Relaxed structures from a DFT study of TiI4 adsorbed on fluorinated α-Al2O3(0001), with 15.3 bridging F per nm²

They can include metastable forms and reference structures, such as a clean host or a free molecule. Learned potentials proposed many of the starting structures, and made any amorphous part.

A slab (42 Al, 42 F, 4 I, 42 O and 1 Ti atoms), relaxed in r2SCAN+rVV10 with the first 28 atoms held:
131
Lattice="12.5758 0 0 -6.2879 10.891 0 0 0 27" pbc="T T F"
F 10.91 0.639 5
F 1.387 1.123 5.001
F 3.873 1.349 5.001
F 6.419 2.195 5.001
F 9.472 2.679 5
F -0.618 2.905 5
F 1.928 3.751 5
F 4.981 4.235 5
F 7.466 4.461 5
F -2.563 5.307 5
F 0.489 5.791 5
F 2.975 6.017 5
F 5.521 6.863 5
F -4.002 7.347 5
F -1.516 7.573 5
F 1.03 8.419 5.001
F 4.082 8.903 5
F 6.568 9.129 5
F -3.462 9.975 5
F -0.409 10.459 5
F 2.077 10.684 5
Al 5.391 1.038 5.824
Al 0.899 2.593 5.824
Al 8.984 4.149 5.824
Al 4.492 5.705 5.824
Al 0.001 7.261 5.824
Al -4.49 8.817 5.824
Al 3.594 10.373 5.824
Al 2.696 0.519 6.153
Al 10.78 2.075 6.153
Al 6.289 3.631 6.153
Al 1.797 5.186 6.152
Al -2.694 6.742 6.152
Al 5.391 8.298 6.152
Al 0.899 9.854 6.153
O 4.28 0.076 7.066
O 6.779 0.556 7.066
O 9.605 0.924 7.066
O -0.212 1.632 7.066
O 2.287 2.111 7.065
O 5.114 2.48 7.066
O 7.873 3.188 7.066
O 10.371 3.668 7.066
O 0.622 4.035 7.065
O 3.382 4.744 7.065
O 5.88 5.224 7.066
O 8.706 5.592 7.066
O -1.11 6.3 7.065
O 1.389 6.78 7.065
O 4.216 7.148 7.065
O 6.975 7.856 7.066
O -3.103 8.336 7.066
O -0.276 8.704 7.066
O 2.483 9.412 7.066
O 4.982 9.892 7.066
O -4.768 10.259 7.066
Al 0.001 0 7.882
Al 8.085 1.556 7.883
Al 3.594 3.112 7.881
Al -0.898 4.668 7.881
Al 7.187 6.224 7.881
Al 2.696 7.779 7.881
Al -1.796 9.335 7.881
Al 5.391 1.037 8.425
Al 0.898 2.593 8.424
Al 8.983 4.149 8.425
Al 4.493 5.705 8.424
Al 0.001 7.262 8.424
Al -4.491 8.817 8.424
Al 3.594 10.373 8.425
O 8.362 0.113 9.242
O 11.189 0.483 9.242
O 1.112 0.961 9.241
O 3.871 1.668 9.241
O 6.697 2.038 9.242
O 9.197 2.517 9.242
O -0.622 3.224 9.241
O 2.206 3.593 9.238
O 4.706 4.073 9.241
O 7.463 4.78 9.242
O -2.286 5.15 9.241
O 0.213 5.629 9.238
O 2.973 6.337 9.238
O 5.8 6.706 9.241
O 8.299 7.185 9.241
O -1.52 7.892 9.241
O 1.308 8.262 9.241
O 3.808 8.741 9.241
O 6.565 9.448 9.242
O -3.184 9.817 9.242
O -0.684 10.296 9.242
Al 2.696 0.518 10.161
Al 10.78 2.075 10.163
Al 6.288 3.63 10.163
Al 1.797 5.186 10.155
Al -2.695 6.743 10.161
Al 5.391 8.299 10.161
Al 0.899 9.854 10.163
Al 0.001 0 10.476
Al 8.085 1.556 10.478
Al 3.594 3.111 10.476
Al -0.898 4.668 10.476
Al 7.187 6.224 10.476
Al 2.696 7.78 10.476
Al -1.796 9.335 10.476
F 7.056 0.4 11.311
F 9.601 1.242 11.311
F -0.484 1.469 11.312
F 2.563 1.956 11.306
F 5.108 2.799 11.312
F 7.599 3.025 11.311
F -1.926 3.513 11.312
F 0.619 4.355 11.304
F 3.106 4.581 11.304
F 6.157 5.07 11.311
F 8.702 5.91 11.31
F -1.383 6.138 11.307
F 1.667 6.622 11.303
F 4.212 7.465 11.306
F 6.701 7.692 11.312
F -2.825 8.181 11.312
F -0.282 9.02 11.312
F 2.21 9.247 11.312
F 5.26 9.736 11.311
F -4.772 10.578 11.312
F -2.282 10.804 11.31
I 1.166 2.869 14.504
I 4.148 5.766 14.5
I 0.147 6.901 14.508
Ti 1.822 5.178 15.345
I 1.829 5.177 17.886

A slab (42 Al, 42 F, 4 I, 42 O and 1 Ti atoms), relaxed in r2SCAN+rVV10 with the first 28 atoms held:
131
Lattice="12.5758 0 0 -6.2879 10.891 0 0 0 27" pbc="T T F"
F 10.91 0.639 5
F 1.387 1.123 5.001
F 3.873 1.349 5.001
F 6.419 2.195 5.001
F 9.472 2.679 5
F -0.618 2.905 5
F 1.928 3.751 5
F 4.981 4.235 5
F 7.466 4.461 5
F -2.563 5.307 5
F 0.489 5.791 5
F 2.975 6.017 5
F 5.521 6.863 5
F -4.002 7.347 5
F -1.516 7.573 5
F 1.03 8.419 5.001
F 4.082 8.903 5
F 6.568 9.129 5
F -3.462 9.975 5
F -0.409 10.459 5
F 2.077 10.684 5
Al 5.391 1.038 5.824
Al 0.899 2.593 5.824
Al 8.984 4.149 5.824
Al 4.492 5.705 5.824
Al 0.001 7.261 5.824
Al -4.49 8.817 5.824
Al 3.594 10.373 5.824
Al 2.696 0.519 6.153
Al 10.78 2.075 6.152
Al 6.289 3.631 6.152
Al 1.797 5.186 6.152
Al -2.694 6.742 6.152
Al 5.391 8.298 6.152
Al 0.899 9.854 6.152
O 4.28 0.076 7.066
O 6.778 0.556 7.066
O 9.605 0.924 7.066
O -0.212 1.632 7.066
O 2.287 2.112 7.066
O 5.114 2.48 7.066
O 7.873 3.188 7.065
O 10.371 3.668 7.065
O 0.622 4.035 7.065
O 3.382 4.743 7.065
O 5.88 5.224 7.065
O 8.707 5.592 7.065
O -1.11 6.3 7.064
O 1.388 6.78 7.065
O 4.215 7.148 7.065
O 6.975 7.856 7.065
O -3.103 8.336 7.066
O -0.277 8.704 7.066
O 2.484 9.412 7.066
O 4.982 9.891 7.066
O -4.768 10.259 7.066
Al 0.001 0 7.881
Al 8.085 1.556 7.881
Al 3.594 3.112 7.881
Al -0.897 4.668 7.879
Al 7.187 6.224 7.88
Al 2.696 7.779 7.88
Al -1.796 9.335 7.881
Al 5.39 1.037 8.425
Al 0.898 2.592 8.425
Al 8.984 4.149 8.425
Al 4.493 5.705 8.424
Al 0.001 7.262 8.424
Al -4.491 8.817 8.425
Al 3.594 10.372 8.426
O 8.362 0.112 9.242
O 11.189 0.482 9.243
O 1.112 0.961 9.242
O 3.87 1.669 9.241
O 6.698 2.038 9.24
O 9.197 2.517 9.242
O -0.622 3.224 9.24
O 2.206 3.594 9.239
O 4.705 4.073 9.241
O 7.464 4.78 9.239
O -2.286 5.15 9.242
O 0.212 5.628 9.236
O 2.972 6.336 9.238
O 5.799 6.707 9.24
O 8.3 7.185 9.241
O -1.519 7.892 9.242
O 1.308 8.263 9.239
O 3.808 8.74 9.242
O 6.565 9.447 9.242
O -3.184 9.818 9.242
O -0.684 10.296 9.242
Al 2.696 0.519 10.163
Al 10.78 2.075 10.163
Al 6.289 3.63 10.159
Al 1.796 5.186 10.154
Al -2.693 6.743 10.163
Al 5.39 8.297 10.164
Al 0.899 9.853 10.162
Al 0.001 -0.001 10.477
Al 8.085 1.556 10.476
Al 3.594 3.113 10.477
Al -0.899 4.668 10.474
Al 7.188 6.224 10.474
Al 2.695 7.778 10.475
Al -1.796 9.335 10.477
F 7.057 0.401 11.311
F 9.6 1.243 11.311
F -0.484 1.468 11.312
F 2.565 1.957 11.309
F 5.11 2.796 11.307
F 7.598 3.024 11.311
F -1.925 3.513 11.312
F 0.618 4.353 11.3
F 3.106 4.584 11.308
F 6.158 5.068 11.305
F 8.701 5.91 11.31
F -1.382 6.137 11.309
F 1.657 6.623 11.294
F 4.209 7.463 11.311
F 6.7 7.691 11.311
F -2.824 8.18 11.311
F -0.281 9.021 11.311
F 2.209 9.246 11.312
F 5.26 9.735 11.312
F -4.772 10.579 11.312
F -2.281 10.804 11.311
I 1.142 3.101 14.518
I 5.044 4.514 14.583
I 1.887 7.205 14.706
Ti 2.683 4.902 15.439
I 2.678 4.789 17.978

A slab (42 Al, 42 F, 4 I, 42 O and 1 Ti atoms), relaxed in r2SCAN+rVV10 with the first 28 atoms held:
131
Lattice="12.5758 0 0 -6.2879 10.891 0 0 0 27" pbc="T T F"
F 10.91 0.639 5
F 1.387 1.123 5.001
F 3.873 1.349 5.001
F 6.419 2.195 5.001
F 9.472 2.679 5
F -0.618 2.905 5
F 1.928 3.751 5
F 4.981 4.235 5
F 7.466 4.461 5
F -2.563 5.307 5
F 0.489 5.791 5
F 2.975 6.017 5
F 5.521 6.863 5
F -4.002 7.347 5
F -1.516 7.573 5
F 1.03 8.419 5.001
F 4.082 8.903 5
F 6.568 9.129 5
F -3.462 9.975 5
F -0.409 10.459 5
F 2.077 10.684 5
Al 5.391 1.038 5.824
Al 0.899 2.593 5.824
Al 8.984 4.149 5.824
Al 4.492 5.705 5.824
Al 0.001 7.261 5.824
Al -4.49 8.817 5.824
Al 3.594 10.373 5.824
Al 2.696 0.519 6.153
Al 10.78 2.075 6.152
Al 6.289 3.631 6.153
Al 1.797 5.186 6.152
Al -2.694 6.742 6.152
Al 5.391 8.298 6.152
Al 0.899 9.854 6.153
O 4.28 0.076 7.066
O 6.778 0.556 7.066
O 9.604 0.924 7.066
O -0.212 1.632 7.065
O 2.287 2.112 7.065
O 5.114 2.48 7.066
O 7.873 3.188 7.066
O 10.371 3.668 7.065
O 0.622 4.036 7.065
O 3.382 4.744 7.065
O 5.88 5.224 7.066
O 8.706 5.592 7.066
O -1.11 6.3 7.066
O 1.389 6.78 7.066
O 4.216 7.148 7.066
O 6.975 7.855 7.066
O -3.103 8.335 7.066
O -0.276 8.703 7.066
O 2.483 9.412 7.066
O 4.981 9.891 7.066
O -4.768 10.259 7.066
Al 0.001 0 7.881
Al 8.085 1.556 7.881
Al 3.594 3.112 7.881
Al -0.897 4.668 7.88
Al 7.187 6.224 7.881
Al 2.696 7.779 7.881
Al -1.796 9.335 7.881
Al 5.391 1.037 8.425
Al 0.899 2.593 8.424
Al 8.984 4.15 8.425
Al 4.493 5.705 8.425
Al 0.001 7.261 8.425
Al -4.491 8.816 8.425
Al 3.593 10.372 8.425
O 8.362 0.112 9.242
O 11.188 0.482 9.241
O 1.112 0.96 9.238
O 3.871 1.668 9.241
O 6.697 2.038 9.242
O 9.196 2.517 9.24
O -0.622 3.225 9.238
O 2.207 3.594 9.238
O 4.707 4.072 9.241
O 7.463 4.78 9.243
O -2.285 5.151 9.241
O 0.214 5.629 9.241
O 2.972 6.337 9.24
O 5.799 6.706 9.243
O 8.299 7.185 9.243
O -1.519 7.892 9.242
O 1.307 8.262 9.242
O 3.807 8.741 9.242
O 6.564 9.447 9.241
O -3.183 9.817 9.24
O -0.684 10.296 9.242
Al 2.695 0.517 10.158
Al 10.779 2.075 10.159
Al 6.288 3.63 10.162
Al 1.798 5.187 10.158
Al -2.693 6.742 10.162
Al 5.39 8.298 10.162
Al 0.899 9.854 10.164
Al 0 0.001 10.476
Al 8.086 1.556 10.477
Al 3.593 3.111 10.476
Al -0.896 4.667 10.476
Al 7.187 6.223 10.477
Al 2.695 7.779 10.477
Al -1.796 9.336 10.477
F 7.057 0.401 11.312
F 9.601 1.242 11.31
F -0.482 1.476 11.303
F 2.556 1.956 11.303
F 5.107 2.797 11.312
F 7.599 3.024 11.311
F -1.933 3.514 11.303
F 0.622 4.347 11.302
F 3.112 4.585 11.303
F 6.158 5.068 11.312
F 8.702 5.91 11.312
F -1.382 6.136 11.312
F 1.666 6.623 11.31
F 4.21 7.466 11.311
F 6.701 7.692 11.312
F -2.824 8.18 11.311
F -0.281 9.022 11.312
F 2.21 9.248 11.312
F 5.26 9.738 11.312
F -4.77 10.571 11.302
F -2.282 10.805 11.31
I 0.253 0.273 14.633
I 3.246 3.17 14.635
I -0.759 4.314 14.634
Ti 0.912 2.586 15.464
I 0.911 2.586 18.005

The free adsorbate (4 I and 1 Ti atoms), relaxed in r2SCAN+rVV10:
5
pbc="F F F"
Ti 0 0 -0.003
I -1.674 1.721 -0.841
I -0.656 -2.308 -0.845
I 0.006 -0.002 2.538
I 2.324 0.587 -0.849
